Relaxed structures from a DFT study of these cases:
- a Ga vacancy with added H near the interface of amorphous SiO2 on amorphous InGaZnO4 (model 2)
- a Ga vacancy near the interface of amorphous SiO2 on amorphous InGaZnO4 (model 2)

They can include metastable forms and reference structures, such as a clean host or a free molecule. Learned potentials proposed many of the starting structures, and made any amorphous part.

A periodic cell (Ga19In20O150Si35Zn20, charge -3), relaxed in HSE06:
244
Lattice="11 0 0 0 11 0 0 0 26.7144" pbc="T T T"
O 6.951 1.427 0.107
In 8.344 5.72 0.096
In 10.985 9.037 0.096
O 3.492 9.088 0.079
Zn 9.02 1.144 0.207
O 7.21 3.927 0.566
Zn 10.69 3.517 0.674
O 6.699 6.904 0.733
O 6.813 9.475 0.918
Zn 5.903 0.162 1.013
O 9.738 10.548 0.994
Ga 2.524 10.549 1.099
Zn 2.684 7.586 1.238
O 9.754 7.849 1.352
O 9.46 2.376 1.737
O 3.969 6.269 1.716
O 4.221 0.012 1.787
Zn 2.318 2.574 1.798
O 1.46 9.179 1.802
O 0.953 4.05 2.097
O 9.043 5.322 2.079
O 1.618 0.86 2.152
In 8.491 9.24 2.303
Zn 10.693 6.542 2.385
Zn 10.527 0.753 2.469
In 7.889 3.405 2.631
In 5.735 6.638 2.608
O 3.58 3.387 2.911
O 1.499 6.834 2.923
In 2.858 5.271 3.246
O 6.575 1.99 3.37
O 7.471 7.62 3.449
Ga 4.541 10.264 3.475
O 8.911 10.826 3.559
O 6.744 5.051 3.655
Ga 1.634 8.579 3.654
O 3.526 8.757 3.715
O 6.342 10.191 3.75
In 0.09 3.633 3.946
Ga 8.479 5.942 3.853
Zn 4.778 2.409 4.058
O 0.129 1.635 4.219
Zn 1.879 0.82 4.344
O 9.121 4.016 4.392
O 4.449 6.273 4.411
O 10.08 6.654 4.409
O 3.835 0.625 4.489
Ga 7.311 0.675 4.492
O 0.893 9.996 4.608
O 1.575 4.644 5.118
Zn 6.861 8.665 5.108
Zn 10.061 0.104 5.202
Ga 5.706 5.131 5.362
Ga 3.704 7.709 5.485
O 1.782 7.765 5.529
O 4.505 3.682 5.59
O 8.609 1.324 5.7
O 5.037 8.978 5.97
O 6.661 6.688 6.103
O 8.28 9.543 6.08
O 6.147 1.001 6.17
In 0.195 6.328 6.167
O 2.35 1.838 6.255
Ga 2.769 3.643 6.28
O 6.981 4.168 6.429
In 4.301 0.062 6.514
In 8.998 3.204 6.484
Ga 1.087 9.477 6.473
O 0.05 10.998 6.924
O 9.477 5.245 7.018
O 3.978 6.618 7.006
O 2.698 9.893 7.219
Ga 7.708 5.739 7.332
Zn 7.763 0.373 7.359
Zn 6.084 2.677 7.377
O 10.903 2.987 7.375
O 10.808 8.32 7.373
Ga 0.969 1.483 7.485
Zn 5.585 7.675 7.482
Ga 8.981 8.804 7.574
O 2.801 4.239 7.999
O 0.958 6.047 8.117
O 7.963 2.248 8.193
O 8.243 7.312 8.341
Ga 2.92 6.11 8.424
O 4.766 0.214 8.505
Zn 0.109 4.375 8.758
O 8.306 10.064 8.764
O 1.797 1.503 9.125
O 5.252 3.023 9.071
O 7.089 5.247 9.057
O 5.409 8.432 9.148
In 3.608 9.533 9.142
Ga 0.563 7.798 9.168
O 2.423 7.785 9.235
Zn 2.898 3.205 9.62
Ga 8.694 6.075 9.828
Ga 8.588 2.591 9.883
Ga 5.583 4.623 9.935
O 4.118 5.803 9.919
O 9.972 1.394 10.03
O 0.396 9.518 10.014
O 9.385 4.305 10.148
Zn 9.719 10.476 10.067
O 10.331 6.962 10.229
In 4.947 1.205 10.312
In 6.957 8.784 10.419
Ga 0.66 1.898 10.523
O 0.963 3.73 10.486
O 3.438 10.657 10.908
O 3.798 2.65 11.222
O 7.944 6.998 11.224
O 6.033 10.579 11.182
O 7.473 2.041 11.268
Ga 3.861 6.891 11.493
O 8.662 9.592 11.539
In 1.565 10.025 11.654
Zn 10.767 4.603 11.781
O 5.939 4.669 11.769
O 5.472 7.858 12.014
O 2.88 8.338 12.018
O 0.858 1.027 12.088
In 9.826 7.791 12.265
In 7.54 0.197 12.429
O 3.138 5.594 12.551
Zn 7.19 3.337 12.664
In 4.389 9.698 12.681
O 10.973 6.148 12.815
In 4.168 3.843 12.904
In 6.843 6.353 12.871
O 0.301 9.044 13.164
O 8.262 4.724 13.463
O 10.482 3.461 13.582
O 5.747 2.549 13.707
Zn 1.651 6.049 13.706
O 2.428 10.425 13.688
O 5.72 10.923 13.815
O 8.839 0.682 13.851
In 0.969 1.981 13.919
O 8.361 7.518 13.863
O 2.728 3.12 14.115
O 5.54 6.015 14.372
Si 1.129 9.762 14.381
Si 9.344 4.134 14.539
Si 5.497 1.288 14.727
O 0.099 10.943 14.888
Si 9.478 10.946 15.114
O 3.981 8.034 15.318
O 4.05 1.363 15.37
O 8.472 3.08 15.412
Si 8.13 8.083 15.356
O 8.893 9.487 15.395
O 1.965 6.323 15.522
Si 5.295 7.086 15.529
O 6.532 8.154 15.614
O 9.923 5.121 15.713
O 1.481 8.892 15.668
Si 2.999 2.597 15.829
O 6.632 1.299 15.899
O 1.389 2.232 15.866
Si 2.527 7.7 16.03
O 3.931 3.997 16.079
Si 8.028 1.91 16.42
O 9.183 0.789 16.454
O 8.73 7.222 16.574
O 5.116 6.252 16.905
Si 9.427 5.865 17.067
Si 4.629 4.751 17.294
O 3.099 2.203 17.504
O 2.773 7.819 17.625
O 5.94 3.991 17.857
O 8.367 5.008 17.933
O 7.947 2.422 17.952
O 10.58 6.275 18.133
O 0.745 0.848 18.352
Si 7.402 3.842 18.477
Si 2.019 1.897 18.595
O 3.665 4.914 18.588
O 1.322 3.232 19.231
Si 2.693 8.029 19.196
O 9.935 9.856 19.256
Si 10.909 0.152 19.533
O 3.108 9.536 19.591
Si 10.938 6.639 19.667
O 1.21 7.622 19.696
O 2.921 1.204 19.79
O 3.695 7.088 20.034
O 7.374 3.852 20.105
Si 3.837 5.487 20.072
O 9.941 1.202 20.334
O 9.789 7.513 20.438
O 0.196 5.253 20.486
Si 2.622 10.791 20.476
Si 1.29 4.05 20.606
Si 9.368 9.064 20.584
O 1.025 10.658 20.619
O 5.273 5.25 20.726
O 7.771 9.107 20.944
O 2.703 4.758 20.968
Si 6.5 4.435 21.331
Si 9.437 0.65 21.77
O 1.009 2.968 21.791
O 9.878 10.047 21.829
O 7.818 0.582 21.9
O 3.276 10.804 21.939
O 5.883 3.235 22.237
O 7.354 5.437 22.25
Si 7.293 10.053 22.197
O 5.696 9.938 22.268
O 10.065 1.585 22.921
Si 4.46 10.677 22.991
Si 0.489 2.328 23.162
O 9.616 4.997 23.433
O 8.791 7.401 23.368
O 5.008 1.099 23.522
Si 8.248 5.873 23.517
Si 5.356 2.662 23.628
O 7.875 9.743 23.689
O 1.384 1.263 24.017
O 3.976 3.368 24.171
O 0.483 3.513 24.247
O 0.928 6.027 24.304
O 3.892 9.867 24.258
Si 8.869 8.659 24.384
Si 10.771 4.913 24.53
O 6.499 2.912 24.759
O 3.231 7.348 24.781
O 7.54 5.648 24.92
O 10.309 9.132 24.862
Si 3.998 8.676 25.331
Si 2.069 6.39 25.39
O 5.581 8.356 25.465
Si 1.2 1.31 25.644
Si 3.466 3.528 25.697
O 8.149 8.195 25.786
O 2.781 4.977 25.887
O 10.215 4.917 26.071
O 10.781 1.861 26.185
O 2.372 2.397 26.232
O 1.53 10.853 26.249
Si 6.36 2.902 26.376
O 4.755 3.167 26.646
O 1.33 7.162 26.592
Si 6.739 8.256 26.557

A periodic cell (Ga19In20O150Si35Zn20, charge -3), relaxed in HSE06:
244
Lattice="11 0 0 0 11 0 0 0 26.7144" pbc="T T T"
O 6.944 1.459 0.103
In 8.338 5.752 0.104
O 3.484 9.099 0.068
In 10.971 9.062 0.091
Zn 9.007 1.175 0.208
O 7.2 3.955 0.567
Zn 10.685 3.542 0.67
O 6.682 6.928 0.724
O 6.803 9.5 0.902
Zn 5.893 0.183 0.981
O 9.725 10.575 0.989
Ga 2.52 10.563 1.083
Zn 2.673 7.596 1.226
O 9.735 7.878 1.341
O 9.457 2.404 1.737
O 3.957 6.281 1.708
O 4.217 0.035 1.762
Zn 2.316 2.594 1.79
O 1.453 9.198 1.787
O 1.615 0.876 2.137
O 0.951 4.064 2.086
O 9.04 5.351 2.079
In 8.477 9.278 2.302
Zn 10.681 6.579 2.377
Zn 10.523 0.775 2.463
In 7.892 3.436 2.637
In 5.722 6.66 2.601
O 3.581 3.406 2.898
O 1.491 6.855 2.905
In 2.848 5.287 3.245
O 6.583 2.025 3.386
O 7.46 7.651 3.428
Ga 4.557 10.285 3.446
O 6.742 5.08 3.649
Ga 1.645 8.598 3.636
O 8.92 10.862 3.562
O 3.54 8.779 3.685
O 6.358 10.228 3.725
In 0.09 3.651 3.94
Ga 8.469 5.976 3.852
Zn 4.781 2.443 4.048
O 0.147 1.655 4.21
Zn 1.893 0.833 4.299
O 9.129 4.058 4.396
O 4.449 6.297 4.402
O 10.06 6.719 4.392
O 3.847 0.646 4.455
Ga 7.32 0.709 4.505
O 0.91 10.018 4.59
O 1.577 4.665 5.088
Zn 6.87 8.699 5.082
Zn 10.075 0.153 5.201
Ga 5.71 5.162 5.36
Ga 3.716 7.736 5.469
O 1.799 7.78 5.5
O 4.506 3.716 5.579
O 8.627 1.375 5.709
O 5.046 9.009 5.943
In 0.164 6.385 6.137
O 6.684 6.728 6.072
O 8.279 9.585 6.058
O 6.16 1.011 6.174
O 2.409 1.848 6.248
Ga 2.782 3.675 6.28
O 6.976 4.202 6.434
Ga 1.105 9.495 6.447
In 4.283 0.092 6.478
In 9.015 3.259 6.509
O 0.082 0.022 6.912
O 9.458 5.301 7.012
O 4.033 6.637 6.993
O 2.715 9.865 7.205
O 10.967 2.998 7.309
Ga 7.687 5.781 7.337
O 10.81 8.363 7.338
Zn 7.779 0.428 7.362
Zn 6.098 2.7 7.392
Ga 1.026 1.486 7.458
Zn 5.621 7.73 7.452
Ga 8.999 8.838 7.535
O 2.665 4.292 7.982
O 0.987 6.175 8.056
O 7.968 2.303 8.198
Ga 2.945 6.153 8.373
O 8.218 7.385 8.352
O 4.661 0.307 8.473
Zn 0.66 4.31 8.544
O 8.358 10.109 8.74
O 5.204 3.109 9.024
O 1.865 1.538 9.116
O 7.024 5.335 9.052
O 5.431 8.428 9.144
Ga 0.596 7.835 9.152
In 3.659 9.55 9.15
O 2.474 7.792 9.277
O 10.066 1.461 9.839
Ga 8.704 6.055 9.827
In 3.944 1.643 9.884
Ga 8.595 2.577 9.901
Ga 5.562 4.619 9.968
O 3.978 5.737 10.021
O 0.489 9.556 9.978
Zn 9.827 10.545 10.016
O 10.333 6.99 10.177
In 7.137 8.796 10.249
Ga 0.694 2.012 10.446
O 9.148 4.302 10.394
O 0.827 3.873 10.504
O 3.413 10.786 10.864
Zn 2.607 4.416 10.957
O 7.961 7.034 11.198
O 6.134 10.31 11.228
O 7.681 1.956 11.361
O 3.701 2.951 11.433
O 8.839 9.612 11.47
Ga 3.842 6.966 11.583
In 1.576 10.104 11.678
O 5.979 4.646 11.784
Zn 10.412 4.52 11.897
O 0.825 1.118 11.999
O 2.965 8.498 12.031
O 5.443 7.706 12.124
In 9.863 7.803 12.204
In 7.582 0.121 12.383
O 2.994 5.593 12.518
In 4.577 9.758 12.515
Zn 7.222 3.267 12.633
O 10.94 6.102 12.767
In 6.888 6.31 12.842
O 0.323 9.021 13.136
In 4.343 4.019 13.274
O 8.261 4.651 13.537
O 10.476 3.386 13.659
O 2.235 10.637 13.72
O 5.819 2.6 13.827
Zn 1.467 5.877 13.826
O 8.412 7.446 13.826
O 5.709 10.963 13.815
O 8.718 0.61 13.945
In 1.055 1.884 13.885
O 2.68 3.254 14.173
O 5.436 5.792 14.282
Si 1.054 9.77 14.392
Si 9.324 4.034 14.619
Si 5.497 1.289 14.757
O 10.967 10.835 14.979
O 3.919 7.848 15.238
Si 9.361 10.861 15.189
O 4.019 1.39 15.336
Si 8.081 7.973 15.31
Si 5.231 6.917 15.433
O 6.464 7.975 15.411
O 8.462 3.004 15.519
O 8.759 9.403 15.454
O 1.88 6.228 15.595
O 1.493 8.834 15.607
O 1.39 2.125 15.838
Si 2.971 2.595 15.836
O 9.924 5.048 15.763
O 6.559 1.262 15.997
Si 2.486 7.623 16.011
O 3.97 3.968 16.087
Si 7.973 1.835 16.509
O 9.087 0.678 16.552
O 8.608 7.104 16.556
O 5.17 6.169 16.86
Si 9.387 5.809 17.092
Si 4.648 4.703 17.326
O 3.061 2.249 17.513
O 2.789 7.808 17.593
O 5.928 3.943 17.938
O 7.91 2.35 18.043
O 8.375 4.931 17.987
O 10.527 6.301 18.136
O 0.72 0.874 18.353
Si 7.396 3.785 18.545
Si 1.99 1.916 18.607
O 3.655 4.931 18.584
O 1.301 3.254 19.241
Si 2.683 8.039 19.162
O 9.909 9.876 19.258
Si 10.887 0.168 19.531
O 3.091 9.55 19.55
Si 10.918 6.663 19.661
O 1.196 7.639 19.65
O 2.902 1.214 19.785
O 3.679 7.106 20.02
Si 3.828 5.507 20.07
O 7.376 3.836 20.169
O 9.934 1.223 20.34
O 0.188 5.283 20.484
O 9.786 7.54 20.451
Si 2.607 10.792 20.457
Si 1.276 4.077 20.612
Si 9.354 9.087 20.591
O 1.01 10.657 20.603
O 5.269 5.271 20.712
O 7.757 9.126 20.95
O 2.695 4.78 20.967
Si 6.477 4.454 21.356
Si 9.424 0.674 21.774
O 0.996 2.996 21.796
O 9.865 10.072 21.833
O 7.804 0.606 21.9
O 3.263 10.796 21.918
O 5.835 3.263 22.249
Si 7.28 10.077 22.2
O 7.32 5.465 22.271
O 5.684 9.959 22.267
O 10.051 1.61 22.924
Si 4.439 10.69 22.983
Si 0.475 2.353 23.166
O 9.597 5.02 23.432
O 8.775 7.425 23.366
O 4.971 1.116 23.516
Si 8.231 5.899 23.526
Si 5.321 2.678 23.637
O 7.863 9.77 23.69
O 1.374 1.288 24.015
O 3.944 3.385 24.178
O 0.465 3.537 24.25
O 3.87 9.878 24.246
O 0.913 6.049 24.293
Si 8.858 8.684 24.381
Si 10.755 4.938 24.528
O 6.471 2.932 24.759
O 3.222 7.358 24.771
O 7.53 5.672 24.931
O 10.299 9.158 24.855
Si 3.987 8.687 25.32
Si 2.052 6.411 25.381
O 5.573 8.377 25.448
Si 1.187 1.329 25.643
Si 3.446 3.552 25.706
O 8.139 8.217 25.781
O 2.756 4.998 25.89
O 10.204 4.944 26.069
O 10.769 1.882 26.181
O 2.358 2.415 26.237
O 1.519 10.87 26.238
Si 6.346 2.934 26.378
Si 6.727 8.278 26.547
O 1.314 7.189 26.578
O 4.741 3.197 26.65

A periodic cell (Ga19In20O150Si35Zn20, charge +2, net moment 1 μB), relaxed in HSE06:
244
Lattice="11 0 0 0 11 0 0 0 26.7144" pbc="T T T"
In 10.956 9.083 0.043
In 8.353 5.796 0.059
Zn 9.013 1.206 0.193
O 6.948 1.51 0.184
Zn 10.747 3.56 0.544
O 7.178 4.001 0.592
O 6.651 6.932 0.697
Zn 5.839 0.144 0.818
O 6.767 9.489 0.868
Ga 2.518 10.55 1.045
O 9.702 10.604 1.012
Zn 2.708 7.625 1.133
O 9.731 7.915 1.324
O 4.215 0.034 1.734
Zn 2.409 2.542 1.68
O 3.967 6.305 1.688
O 9.575 2.457 1.768
O 1.492 9.178 1.787
O 1.082 4.079 1.938
O 9.073 5.389 2.044
O 1.626 0.866 2.155
In 8.437 9.29 2.242
Zn 10.71 6.63 2.312
Zn 10.559 0.749 2.422
In 7.922 3.448 2.554
In 5.747 6.629 2.571
O 1.486 6.829 2.94
O 3.503 3.317 3.025
In 2.843 5.258 3.105
O 6.675 2.046 3.449
O 7.458 7.636 3.444
Ga 4.575 10.228 3.378
Ga 1.676 8.583 3.603
O 8.924 10.803 3.617
In 0.132 3.571 3.666
O 6.807 5.064 3.664
O 3.574 8.715 3.703
O 6.373 10.163 3.692
Ga 8.527 6.022 3.784
Zn 4.831 2.332 3.939
Zn 1.898 0.785 4.232
O 0.13 1.636 4.252
O 9.236 4.061 4.287
O 3.862 0.571 4.442
Ga 7.366 0.634 4.44
O 4.454 6.163 4.417
O 10.087 6.735 4.424
O 0.952 9.972 4.621
O 1.585 4.577 5.04
Zn 6.886 8.677 5.069
Zn 10.105 0.099 5.176
Ga 5.791 5.089 5.321
Ga 3.74 7.625 5.438
O 1.821 7.752 5.54
O 4.707 3.533 5.649
O 8.604 1.305 5.815
O 5.062 8.905 5.941
In 0.345 6.259 6.028
O 6.169 0.745 6.095
Ga 2.826 3.546 6.058
O 2.347 1.761 6.237
In 9.19 3.246 6.203
O 6.674 6.563 6.195
O 8.274 9.441 6.2
In 4.282 10.914 6.413
O 7.193 4.055 6.473
Ga 1.105 9.411 6.465
Zn 6.161 2.503 6.919
O 0.027 10.912 6.92
O 9.633 5.259 7.021
O 4.011 6.641 7.052
Zn 7.79 0.15 7.29
Ga 7.811 5.652 7.344
O 2.702 9.816 7.288
Ga 0.892 1.447 7.391
O 10.818 2.93 7.431
Zn 5.601 7.683 7.493
O 10.898 8.302 7.57
Ga 9.06 8.694 7.647
O 2.956 3.999 7.826
O 1.236 6.075 8.038
Ga 3.062 5.791 8.332
O 4.444 0.611 8.444
O 8.239 7.212 8.395
O 7.311 1.751 8.506
Zn 0.016 4.546 8.604
Zn 3.342 2.353 8.805
O 8.324 9.9 8.88
O 5.457 8.782 9.001
O 1.679 1.413 9.084
O 7.042 5.155 9.151
In 3.565 9.669 9.172
Ga 0.656 7.643 9.261
O 4.937 3.006 9.725
O 9.93 1.323 9.832
Ga 8.488 2.403 9.794
O 8.948 4.193 9.759
O 2.482 7.841 9.767
In 5.817 1.175 9.942
O 4.127 5.831 9.886
Ga 8.675 6.107 9.881
O 10.509 6.369 9.994
Ga 5.514 4.659 10.197
Zn 9.699 10.445 10.158
Ga 0.546 2.023 10.395
O 0.57 3.831 10.403
In 6.963 8.832 10.395
O 0.094 9.108 10.516
O 3.341 10.594 10.998
O 7.473 2.025 11.292
Ga 3.572 7.074 11.275
O 8.021 7.111 11.262
O 6.038 10.603 11.254
Zn 0.319 5.241 11.576
O 8.554 9.748 11.675
O 3.059 2.868 11.778
O 5.331 7.836 11.818
In 1.495 10.096 11.778
O 0.724 1.083 11.94
O 5.995 4.77 11.957
O 3.893 2.154 12.239
O 2.733 5.798 12.409
In 9.687 8.148 12.405
O 2.792 8.458 12.518
In 4.491 9.709 12.576
In 7.455 0.318 12.661
Zn 7.092 3.376 12.778
O 10.885 6.545 12.798
In 6.803 6.415 12.917
Zn 1.507 7.263 13.447
O 0.341 9.209 13.483
O 6.284 1.904 13.687
In 0.889 1.866 13.848
O 8.184 4.633 13.78
O 2.153 0.036 13.906
O 10.398 3.196 13.914
O 8.249 7.587 13.934
O 8.801 0.355 14.117
O 5.604 10.543 14.088
In 3.454 5.227 14.221
O 2.444 3.27 14.514
O 5.294 6.372 14.451
Si 1.1 10.068 14.653
Si 9.26 3.922 14.801
Si 5.648 0.99 14.854
O 2.24 6.637 15.218
O 0.061 0.167 15.274
O 4.202 1.513 15.358
Si 9.45 10.803 15.439
Si 8.236 7.99 15.512
O 8.374 2.887 15.704
O 4.113 8.373 15.744
O 9.262 9.218 15.662
Si 3.279 2.724 15.807
Si 5.371 7.367 15.77
O 6.671 8.292 15.811
O 1.616 9.12 15.824
O 10.006 4.876 15.914
O 4.155 4.115 16.119
O 6.547 1.031 16.191
Si 2.617 7.908 16.171
O 8.62 6.889 16.593
Si 7.92 1.715 16.71
O 9.015 0.542 16.782
O 2.305 2.3 16.985
O 5.235 6.357 17.02
Si 9.497 5.693 17.219
Si 4.835 4.866 17.456
O 2.572 7.611 17.726
O 6.102 4.046 17.915
O 7.828 2.241 18.222
O 8.584 4.79 18.182
O 10.636 6.319 18.181
O 0.471 0.919 18.255
Si 1.748 1.912 18.456
O 3.724 4.865 18.598
Si 7.494 3.736 18.69
O 1.282 3.264 19.19
O 2.906 1.14 19.297
Si 2.616 7.985 19.299
O 9.89 9.823 19.266
Si 10.78 0.168 19.522
O 3.073 9.506 19.53
Si 10.896 6.64 19.761
O 1.165 7.628 19.878
Si 3.819 5.451 20.123
O 3.672 7.045 20.052
O 9.845 1.21 20.343
O 7.38 3.79 20.282
Si 2.631 10.866 20.285
O 0.143 5.223 20.524
O 9.713 7.495 20.469
O 1.038 10.798 20.49
Si 1.234 4.026 20.618
Si 9.316 9.056 20.614
O 5.262 5.205 20.718
O 2.664 4.708 20.95
O 7.725 9.116 20.95
Si 6.459 4.431 21.438
O 3.335 0.059 21.712
O 0.985 2.891 21.74
Si 9.379 0.652 21.796
O 9.87 10.06 21.819
O 7.766 0.586 21.921
O 5.622 9.965 22.199
Si 7.217 10.063 22.189
O 5.811 3.235 22.299
O 7.266 5.5 22.299
O 10.032 1.583 22.932
Si 4.386 10.729 22.887
Si 0.46 2.316 23.147
O 9.57 5 23.394
O 8.8 7.418 23.372
Si 8.223 5.905 23.524
O 4.948 1.079 23.576
Si 5.296 2.643 23.68
O 7.79 9.736 23.677
O 1.372 1.267 24.005
O 3.743 9.825 24.061
O 3.919 3.365 24.198
O 0.474 3.536 24.192
O 0.896 6.055 24.257
Si 8.826 8.692 24.364
Si 10.746 4.933 24.468
O 6.438 2.918 24.805
O 3.213 7.33 24.757
O 10.244 9.227 24.846
O 7.518 5.667 24.927
Si 3.948 8.707 25.209
Si 2.025 6.405 25.355
O 5.543 8.44 25.386
Si 1.163 1.313 25.619
Si 3.419 3.557 25.711
O 8.119 8.198 25.771
O 2.704 4.987 25.901
O 10.203 4.954 26.02
O 10.746 1.886 26.143
O 2.346 2.386 26.251
O 1.452 10.861 26.257
Si 6.318 2.964 26.414
Si 6.683 8.272 26.492
O 1.297 7.199 26.562
O 4.704 3.219 26.697
O 3.463 9.151 26.685

A periodic cell (Ga19HIn20O150Si35Zn20, charge -1, net moment 1 μB), relaxed in r2SCAN:
245
Lattice="11 0 0 0 11 0 0 0 26.7144" pbc="T T T"
O 6.972 1.435 0.148
In 8.363 5.771 0.097
In 10.982 9.043 0.105
O 3.498 9.075 0.148
Zn 9.012 1.162 0.248
O 7.234 3.937 0.523
Zn 10.702 3.525 0.652
O 6.68 6.912 0.745
O 6.801 9.495 0.927
O 9.732 10.557 1.02
Zn 5.91 0.193 1.067
Ga 2.529 10.541 1.127
Zn 2.646 7.583 1.263
O 9.719 7.832 1.334
O 3.934 6.259 1.703
O 4.214 0.052 1.813
O 9.501 2.41 1.787
Zn 2.33 2.57 1.775
O 1.433 9.189 1.833
O 0.984 4.081 2.059
O 9.039 5.335 2.1
O 1.605 0.866 2.171
In 8.477 9.249 2.313
Zn 10.675 6.562 2.387
Zn 10.534 0.75 2.481
In 7.867 3.44 2.602
In 5.697 6.672 2.606
O 3.554 3.366 2.948
O 1.465 6.85 2.955
In 2.818 5.264 3.223
O 6.566 1.995 3.342
O 7.444 7.648 3.469
Ga 4.535 10.279 3.491
O 6.714 5.071 3.649
O 8.913 10.848 3.575
Ga 1.597 8.603 3.671
O 3.504 8.775 3.73
O 6.34 10.207 3.76
In 0.036 3.647 3.864
Ga 8.454 5.979 3.861
Zn 4.792 2.414 4.052
Zn 1.883 0.848 4.3
O 0.133 1.663 4.254
O 9.097 4.069 4.42
O 4.411 6.286 4.423
O 10.042 6.729 4.426
O 3.823 0.648 4.495
Ga 7.32 0.697 4.471
O 0.877 10.039 4.63
O 1.529 4.659 5.102
Zn 6.839 8.694 5.125
Zn 10.06 0.151 5.202
Ga 5.688 5.16 5.344
Ga 3.69 7.749 5.473
O 4.513 3.674 5.615
O 1.757 7.806 5.56
O 8.599 1.37 5.694
O 5.006 9.037 6
O 6.623 6.744 6.109
O 8.238 9.607 6.111
O 6.124 1.046 6.171
Ga 2.735 3.639 6.197
In 0.182 6.356 6.157
O 2.358 1.82 6.289
O 6.971 4.225 6.425
In 4.264 0.134 6.532
In 8.997 3.263 6.479
Ga 1.054 9.516 6.482
O 10.994 0.026 6.963
O 3.951 6.696 7.022
O 9.479 5.314 7.096
Zn 7.746 0.421 7.324
Zn 6.043 2.727 7.321
Ga 7.676 5.793 7.333
O 2.657 9.933 7.276
O 10.887 3.039 7.431
O 10.796 8.36 7.414
Ga 0.929 1.517 7.476
Zn 5.565 7.739 7.506
Ga 8.974 8.853 7.58
O 2.714 4.228 7.926
O 7.921 2.303 8.163
O 0.998 6.154 8.159
Ga 2.915 6.071 8.378
O 8.154 7.4 8.353
O 4.764 0.319 8.563
Zn 0.122 4.455 8.785
O 8.294 10.134 8.789
O 5.195 3.076 9.046
O 1.763 1.512 9.135
O 7.084 5.254 9.064
In 3.587 9.651 9.142
Ga 0.591 7.836 9.199
O 5.357 8.485 9.194
Zn 3.05 3.026 9.366
O 2.519 7.761 9.505
Ga 8.539 2.705 9.841
O 4.128 5.785 9.809
Ga 8.65 6.147 9.818
Ga 5.58 4.644 9.985
O 0.448 9.584 9.998
Zn 9.779 10.588 10.014
O 9.932 1.512 10.075
O 9.362 4.392 10.187
O 10.281 7.06 10.21
In 7.014 8.947 10.318
In 5.166 1.24 10.404
Ga 0.635 2.047 10.501
O 0.956 3.864 10.546
O 3.494 10.611 11.009
O 7.303 2.114 11.106
O 3.936 2.804 11.067
Ga 3.74 7.119 11.102
O 7.87 7.138 11.178
O 6.067 10.579 11.364
O 8.717 9.747 11.517
H 2.702 4.889 11.743
In 1.565 10.128 11.672
Zn 10.675 4.703 11.816
O 5.924 4.781 11.786
O 0.868 1.096 12.038
O 5.296 7.84 11.965
O 2.895 5.734 12.194
In 9.682 7.955 12.205
O 2.709 8.283 12.221
In 7.61 0.39 12.474
Zn 6.902 3.377 12.656
O 10.797 6.308 12.814
In 6.752 6.41 12.797
In 4.401 9.656 12.767
Zn 1.491 7.024 13.158
O 0.313 9.095 13.218
O 2.902 3.235 13.255
O 6.23 1.837 13.545
O 8.113 4.704 13.523
O 10.434 3.497 13.552
In 1.154 2.222 13.715
O 2.47 10.495 13.743
O 9.029 0.688 13.842
O 8.236 7.569 13.829
In 3.608 4.916 14.066
O 5.663 10.456 14.201
O 5.344 6.126 14.408
Si 1.167 9.835 14.422
Si 9.248 4.08 14.528
Si 5.667 0.964 14.794
O 0.223 0.003 15.032
O 2.305 6.382 14.978
Si 9.589 10.968 15.141
O 4.2 1.441 15.295
O 8.401 2.998 15.405
Si 8.216 8.094 15.355
O 8.978 9.496 15.357
O 1.69 2.513 15.628
O 4.084 8.176 15.572
O 1.485 8.79 15.61
O 9.894 5.008 15.728
Si 5.345 7.162 15.685
O 6.646 8.077 15.786
Si 2.578 7.66 15.95
O 6.666 1.141 16.077
Si 3.198 2.403 16.093
O 3.956 3.938 16.117
O 9.259 0.772 16.501
Si 8.066 1.85 16.482
O 8.932 7.236 16.508
O 5.14 6.181 16.961
Si 9.426 5.812 17.056
Si 4.689 4.695 17.394
O 2.551 7.458 17.549
O 3.129 1.961 17.637
O 5.946 3.842 17.87
O 8.238 5.071 17.875
O 8.053 2.431 17.995
O 10.572 6.111 18.166
O 0.738 0.774 18.388
Si 7.436 3.822 18.505
O 3.658 4.777 18.616
Si 2.009 1.762 18.763
Si 2.59 7.884 19.108
O 1.388 3.166 19.271
O 9.854 9.768 19.258
O 3.004 9.424 19.38
Si 10.861 0.034 19.545
Si 10.877 6.529 19.704
O 1.149 7.517 19.722
O 2.894 1.051 19.928
O 3.663 7.015 19.934
O 7.4 3.864 20.122
Si 3.822 5.426 20.097
O 9.958 1.125 20.358
O 9.72 7.417 20.439
O 0.157 5.148 20.529
Si 2.577 10.563 20.466
Si 9.31 8.976 20.612
O 0.979 10.458 20.584
Si 1.283 3.982 20.664
O 5.283 5.238 20.692
O 2.69 4.722 21.005
O 7.721 9.032 20.991
Si 6.508 4.442 21.352
Si 9.422 0.581 21.797
O 1.02 2.867 21.807
O 9.851 9.97 21.84
O 7.798 0.53 21.895
O 3.226 10.433 21.914
O 5.862 3.253 22.239
O 7.35 5.465 22.246
Si 7.265 10.008 22.239
O 5.675 9.873 22.334
O 10.056 1.519 22.944
Si 4.398 10.6 22.994
Si 0.476 2.272 23.198
O 4.843 1.11 23.341
O 9.616 4.988 23.418
O 8.803 7.401 23.382
Si 8.252 5.873 23.525
Si 5.291 2.632 23.601
O 7.868 9.741 23.728
O 1.386 1.223 24.05
O 3.942 3.367 24.184
O 0.474 3.491 24.242
O 0.931 6.017 24.305
O 3.867 9.914 24.348
Si 8.872 8.656 24.408
Si 10.771 4.902 24.522
O 6.446 2.8 24.74
O 3.212 7.361 24.822
O 7.533 5.626 24.92
O 10.312 9.148 24.869
Si 2.051 6.388 25.416
Si 3.986 8.683 25.382
O 5.574 8.366 25.47
Si 1.197 1.283 25.68
Si 3.456 3.529 25.721
O 8.147 8.174 25.806
O 2.756 4.97 25.92
O 10.215 4.914 26.066
O 10.775 1.85 26.206
O 2.37 2.379 26.265
O 1.519 10.823 26.284
Si 6.362 2.894 26.365
O 1.295 7.157 26.617
Si 6.727 8.269 26.57
O 4.759 3.177 26.662
